Relaxed surfaces of Nd2GeS (C2/c)

Miller indices refer to the conventional cell with roughly a = 8.4 Å, b = 16.7 Å, c = 7.3 Å, beta = 125.0°. A slab's termination, or an adsorbate's site, needn't be the most stable one. Unless it was free, the lattice is the bulk crystal's, which may come from another functional.

A (001) slab with C added as an adsorbate (1 C, 8 Ge, 16 Nd and 8 S atoms), relaxed in RPBE with the first 16 atoms held:
33
Lattice="8.4924 0 0 -4.2462 8.4539 0 0 0 24.5501" pbc="T T F"
Ge 1.061 3.163 6.42
Ge -3.221 7.403 6.416
S 5.303 3.169 6.516
S 1.097 7.399 6.521
Nd 3.231 1.055 6.61
Nd -1.064 5.283 6.592
Nd 7.407 1.064 6.676
Nd 3.182 5.279 6.657
S 7.434 1.047 9.527
Ge 3.189 1.069 9.535
Nd 1.065 3.173 9.507
Nd 5.311 3.177 9.528
Ge -1.061 5.274 9.53
S 3.185 5.293 9.518
Nd -3.176 7.395 9.506
Nd 1.063 7.391 9.527
S 1.062 3.171 12.524
Ge 5.301 3.18 12.522
Nd -1.07 5.291 12.539
S -3.207 7.409 12.519
Ge 1.058 7.391 12.529
Nd 3.172 1.057 12.56
Nd 7.434 1.072 12.574
Nd 3.178 5.279 12.597
C 3.206 5.249 15.09
Nd 5.236 3.25 15.429
Nd 1.173 3.289 15.375
Nd -3.378 7.282 15.373
Nd 1.067 7.414 15.436
S 3.134 1.072 15.513
S -1.071 5.313 15.503
Ge 7.451 1.12 15.618
Ge 3.124 5.379 16.992

A (001) slab with C added as an adsorbate (1 C, 8 Ge, 16 Nd and 8 S atoms), relaxed in RPBE with the first 16 atoms held:
33
Lattice="8.4924 0 0 -4.2462 8.4539 0 0 0 24.5501" pbc="T T F"
Ge 1.061 3.163 6.42
Ge -3.221 7.403 6.416
S 5.303 3.169 6.516
S 1.097 7.399 6.521
Nd 3.231 1.055 6.61
Nd -1.064 5.283 6.592
Nd 7.407 1.064 6.676
Nd 3.182 5.279 6.657
S 7.434 1.047 9.527
Ge 3.189 1.069 9.535
Nd 1.065 3.173 9.507
Nd 5.311 3.177 9.528
Ge -1.061 5.274 9.53
S 3.185 5.293 9.518
Nd -3.176 7.395 9.506
Nd 1.063 7.391 9.527
Nd 3.19 1.05 12.54
S 1.063 3.154 12.525
Ge 5.312 3.173 12.518
Nd -1.074 5.289 12.549
S -3.198 7.4 12.526
Ge 1.063 7.378 12.523
Nd 7.459 1.066 12.612
Nd 3.179 5.271 12.565
C 7.562 1.111 15.11
Nd 0.974 3.079 15.371
Nd 5.41 3.08 15.432
Nd 1.057 7.372 15.434
Nd -3.37 7.493 15.382
S 3.118 1.022 15.498
S -1.057 5.261 15.522
Ge 3.17 5.212 15.608
Ge 7.372 0.927 16.999

A (001) slab (8 Ge, 16 Nd and 8 S atoms), relaxed in RPBE with the first 16 atoms held:
32
Lattice="8.4924 0 0 -4.2462 8.4539 0 0 0 24.5501" pbc="T T F"
Ge 1.061 3.163 6.42
Ge -3.221 7.403 6.416
S 5.303 3.169 6.516
S 1.097 7.399 6.521
Nd 3.231 1.055 6.61
Nd -1.064 5.283 6.592
Nd 7.407 1.064 6.676
Nd 3.182 5.279 6.657
S 7.434 1.047 9.527
Ge 3.189 1.069 9.535
Nd 1.065 3.173 9.507
Nd 5.311 3.177 9.528
Ge -1.061 5.274 9.53
S 3.185 5.293 9.518
Nd -3.176 7.395 9.506
Nd 1.063 7.391 9.527
Nd 3.183 1.062 12.524
Nd 7.425 1.058 12.539
S 1.063 3.163 12.528
Ge 5.31 3.177 12.52
Nd -1.062 5.276 12.525
Nd 3.183 5.281 12.541
S -3.189 7.405 12.52
Ge 1.06 7.386 12.515
Nd 1.072 3.174 15.389
Nd -3.155 7.389 15.367
Nd 1.022 7.4 15.438
S 3.152 1.053 15.521
Nd 5.316 3.169 15.455
S -1.05 5.283 15.528
Ge 7.477 1.05 15.632
Ge 3.192 5.291 15.622

A (001) slab with O added as an adsorbate (8 Ge, 16 Nd, 1 O and 8 S atoms), relaxed in RPBE with the first 16 atoms held:
33
Lattice="8.4924 0 0 -4.2462 8.4539 0 0 0 24.5501" pbc="T T F"
Ge 1.061 3.163 6.42
Ge -3.221 7.403 6.416
S 5.303 3.169 6.516
S 1.097 7.399 6.521
Nd 3.231 1.055 6.61
Nd -1.064 5.283 6.592
Nd 7.407 1.064 6.676
Nd 3.182 5.279 6.657
S 7.434 1.047 9.527
Ge 3.189 1.069 9.535
Nd 1.065 3.173 9.507
Nd 5.311 3.177 9.528
Ge -1.061 5.274 9.53
S 3.185 5.293 9.518
Nd -3.176 7.395 9.506
Nd 1.063 7.391 9.527
Nd 3.175 1.066 12.512
Nd 7.433 1.061 12.542
Nd -1.056 5.268 12.53
Nd 3.184 5.28 12.491
S -3.194 7.406 12.493
Ge 1.071 7.388 12.508
S 1.073 3.186 12.555
Ge 5.286 3.196 12.556
Nd -3.128 7.45 15.323
S 3.142 0.931 15.434
Nd 0.978 7.481 15.419
Nd 1.166 3.237 15.475
S -1.045 5.28 15.538
Ge 7.472 1.058 15.608
Nd 5.238 3.244 15.558
Ge 3.18 5.512 15.833
O 3.168 3.739 16.559

A (24-1) slab (12 Ge, 24 Nd and 12 S atoms), relaxed in RPBE:
48
Lattice="12.0302 0 0 5.968 11.9828 0 0 0 21.5359" pbc="T T F"
Ge 7.541 1.468 7.721
S 4.479 4.494 7.746
Ge 10.507 4.459 7.718
Ge 7.521 7.469 7.657
Ge 10.546 10.461 7.654
S 1.485 1.494 7.752
S 13.55 7.474 7.809
Nd 7.489 10.494 7.847
S 16.506 10.47 7.813
Nd 4.485 1.508 7.852
Nd 10.538 1.462 7.937
Nd 7.472 4.479 7.876
Nd 13.517 4.472 7.9
Nd 4.518 7.472 7.894
Nd 10.552 7.469 7.87
Nd 13.525 10.448 7.93
Nd 7.493 7.484 10.723
Nd 10.478 10.486 10.735
Nd 1.517 1.487 10.773
Ge 4.515 1.501 10.767
Nd 7.507 1.489 10.777
S 10.527 1.472 10.769
Nd 4.498 4.477 10.763
S 7.518 4.492 10.767
Nd 10.538 4.476 10.759
Ge 13.53 4.463 10.768
Ge 4.497 7.458 10.768
S 10.513 7.486 10.766
Nd 13.535 7.461 10.801
Ge 7.486 10.489 10.768
S 13.501 10.461 10.77
Nd 16.52 10.463 10.813
Nd 4.528 1.492 13.636
Nd 7.507 4.502 13.599
Nd 10.488 7.499 13.605
Nd 7.465 10.475 13.641
Nd 10.573 1.486 13.66
Nd 13.561 4.456 13.684
Nd 4.494 7.453 13.689
S 7.508 7.477 13.723
S 10.463 10.473 13.727
Nd 13.462 10.478 13.666
S 1.536 1.471 13.79
Ge 7.539 1.505 13.818
S 4.53 4.47 13.784
Ge 10.504 4.496 13.815
Ge 13.467 7.486 13.882
Ge 16.492 10.478 13.879

A (24-1) slab with C added as an adsorbate (1 C, 12 Ge, 24 Nd and 12 S atoms), relaxed in RPBE with the first 32 atoms held:
49
Lattice="12.0302 0 0 5.968 11.9828 0 0 0 21.5359" pbc="T T F"
Ge 7.521 7.469 6.407
Ge 10.546 10.461 6.404
S 1.485 1.494 6.502
Ge 7.541 1.468 6.471
S 4.479 4.494 6.496
Ge 10.507 4.459 6.468
Nd 4.485 1.508 6.602
Nd 7.472 4.479 6.626
Nd 13.517 4.472 6.65
Nd 4.518 7.472 6.644
Nd 10.552 7.469 6.62
S 13.55 7.474 6.559
Nd 7.489 10.494 6.597
S 16.506 10.47 6.563
Nd 10.538 1.462 6.687
Nd 13.525 10.448 6.68
Nd 1.517 1.487 9.523
Ge 4.515 1.501 9.517
Nd 7.507 1.489 9.527
S 10.527 1.472 9.519
Nd 4.498 4.477 9.513
S 7.518 4.492 9.517
Nd 10.538 4.476 9.509
Ge 13.53 4.463 9.518
Ge 4.497 7.458 9.518
Nd 7.493 7.484 9.473
S 10.513 7.486 9.516
Ge 7.486 10.489 9.518
Nd 10.478 10.486 9.485
S 13.501 10.461 9.52
Nd 13.535 7.461 9.551
Nd 16.52 10.463 9.563
Nd 7.509 4.513 12.346
Nd 10.309 7.664 12.346
Nd 10.616 1.443 12.39
Nd 4.574 1.488 12.38
Nd 13.741 4.298 12.435
Nd 4.515 7.445 12.428
Nd 7.432 10.486 12.387
Nd 13.434 10.519 12.394
S 7.415 7.494 12.495
S 10.453 10.56 12.496
S 1.556 1.404 12.562
Ge 7.596 1.539 12.59
S 4.63 4.472 12.559
Ge 10.617 4.609 12.739
C 12.003 5.99 12.746
Ge 16.441 10.458 12.663
Ge 13.364 7.388 12.808

A (24-1) slab with C added as an adsorbate (1 C, 12 Ge, 24 Nd and 12 S atoms), relaxed in RPBE with the first 32 atoms held:
49
Lattice="12.0302 0 0 5.968 11.9828 0 0 0 21.5359" pbc="T T F"
Ge 7.521 7.469 6.407
Ge 10.546 10.461 6.404
S 1.485 1.494 6.502
Ge 7.541 1.468 6.471
S 4.479 4.494 6.496
Ge 10.507 4.459 6.468
Nd 4.485 1.508 6.602
Nd 7.472 4.479 6.626
Nd 13.517 4.472 6.65
Nd 4.518 7.472 6.644
Nd 10.552 7.469 6.62
S 13.55 7.474 6.559
Nd 7.489 10.494 6.597
S 16.506 10.47 6.563
Nd 10.538 1.462 6.687
Nd 13.525 10.448 6.68
Nd 1.517 1.487 9.523
Ge 4.515 1.501 9.517
Nd 7.507 1.489 9.527
S 10.527 1.472 9.519
Nd 4.498 4.477 9.513
S 7.518 4.492 9.517
Nd 10.538 4.476 9.509
Ge 13.53 4.463 9.518
Ge 4.497 7.458 9.518
Nd 7.493 7.484 9.473
S 10.513 7.486 9.516
Ge 7.486 10.489 9.518
Nd 10.478 10.486 9.485
S 13.501 10.461 9.52
Nd 13.535 7.461 9.551
Nd 16.52 10.463 9.563
C 16.572 10.509 12.081
Nd 10.548 1.307 12.364
Nd 4.531 1.471 12.386
Nd 13.548 4.443 12.441
Nd 7.497 4.502 12.354
Nd 10.499 7.492 12.364
Nd 4.471 7.605 12.413
Nd 7.293 10.467 12.37
Nd 13.614 10.464 12.383
S 1.519 1.435 12.527
S 4.522 4.48 12.522
S 7.484 7.489 12.453
S 10.463 10.46 12.45
Ge 7.552 1.486 12.569
Ge 10.487 4.449 12.555
Ge 13.479 7.48 12.626
Ge 16.446 10.43 13.986

A (24-1) slab with O added as an adsorbate (12 Ge, 24 Nd, 1 O and 12 S atoms), relaxed in RPBE with the first 32 atoms held:
49
Lattice="12.0302 0 0 5.968 11.9828 0 0 0 21.5359" pbc="T T F"
Ge 7.521 7.469 6.407
Ge 10.546 10.461 6.404
S 1.485 1.494 6.502
Ge 7.541 1.468 6.471
S 4.479 4.494 6.496
Ge 10.507 4.459 6.468
Nd 4.485 1.508 6.602
Nd 7.472 4.479 6.626
Nd 13.517 4.472 6.65
Nd 4.518 7.472 6.644
Nd 10.552 7.469 6.62
S 13.55 7.474 6.559
Nd 7.489 10.494 6.597
S 16.506 10.47 6.563
Nd 10.538 1.462 6.687
Nd 13.525 10.448 6.68
Nd 1.517 1.487 9.523
Ge 4.515 1.501 9.517
Nd 7.507 1.489 9.527
S 10.527 1.472 9.519
Nd 4.498 4.477 9.513
S 7.518 4.492 9.517
Nd 10.538 4.476 9.509
Ge 13.53 4.463 9.518
Ge 4.497 7.458 9.518
Nd 7.493 7.484 9.473
S 10.513 7.486 9.516
Ge 7.486 10.489 9.518
Nd 10.478 10.486 9.485
S 13.501 10.461 9.52
Nd 13.535 7.461 9.551
Nd 16.52 10.463 9.563
Nd 7.532 4.476 12.344
Nd 4.514 1.499 12.386
Nd 10.593 1.573 12.388
Nd 13.588 4.467 12.434
S 7.633 7.341 12.359
Nd 10.502 7.485 12.351
Nd 13.341 10.472 12.402
S 1.542 1.462 12.544
Ge 7.554 1.47 12.547
Nd 4.547 7.513 12.509
Nd 7.377 10.43 12.46
S 10.393 10.47 12.504
S 4.559 4.469 12.557
Ge 10.543 4.513 12.588
Ge 13.478 7.489 12.652
Ge 16.263 10.642 12.83
O 5.558 9.391 13.433
